Computed properties of BaSb2P (C2/m)

BaSb2P was derived from BaAs2P (C2/m; itself a constructed crystal) by replacing As by Sb.

How was it computed?
HSE06: hybrid DFT (VASP), gave the structure
r2SCAN: meta-GGA DFT (VASP), relaxed for itself
PET-OMAD-S: machine-learned potential, relaxed for itself
SCAN: meta-GGA DFT (VASP), at the HSE06 geometry

Computing times, on virtual CPUs of a shared AMD EPYC server
Method | k-points | One run
HSE06 (VASP) | 2×2×3 | 4.9 min on 6 CPUs
r2SCAN (VASP) | 6×6×9 | 3 min on 12 CPUs
SCAN (VASP) | 6×6×9 | 6.5 min on 6 CPUs
PET-OMAD-S | n/a | under 1 s on 1 CPU
One run is the wall time to compute the 8-atom cell from scratch, at fixed geometry with those k-points, plus any analysis of its bands, orbitals and charges, which differs between methods. Semilocal runs correct the energies, forces and stresses of HSE06 (VASP) for a coarse k-mesh, and a single run's time leaves them out.

Spin-orbit coupling is left out of the properties listed below, though the crystal holds Sb. The formation energy's elemental references include orthorhombic P. The HSE06 k-mesh is coarse, which can put its gap about 0.05 eV off.

Where are the atoms?
The crystal is monoclinic (C2/m). Its primitive cell in fractional coordinates:
a, b, c = 7.522, 7.522, 5.317 Å; α, β, γ = 109.38°, 109.38°, 69.59°
P 0.4073 0.4073 0.9731
P 0.5927 0.5927 0.0269
Sb 0.8389 0.3637 0.7524
Sb 0.1611 0.6363 0.2476
Sb 0.6363 0.1611 0.2476
Sb 0.3637 0.8389 0.7524
Ba 0.1745 0.1745 0.3378
Ba 0.8255 0.8255 0.6622

What is known of its stability?
At 0 K, PET-OMAD-S finds no imaginary vibration in a supercell of 64 atoms.

What does the calculation predict?
Method | Band gap (eV) | Formation energy (eV/atom) | Volume per atom (Å³) | Bulk modulus (GPa)
HSE06 | 0.35 | −0.597 | 32.24 | n/a
r2SCAN | 0.13 | −0.638 | 32.68 | n/a
PET-OMAD-S | n/a | −0.510 | 31.05 | 34
SCAN | 0.10 | n/a | n/a | n/a

In HSE06 the gap is indirect.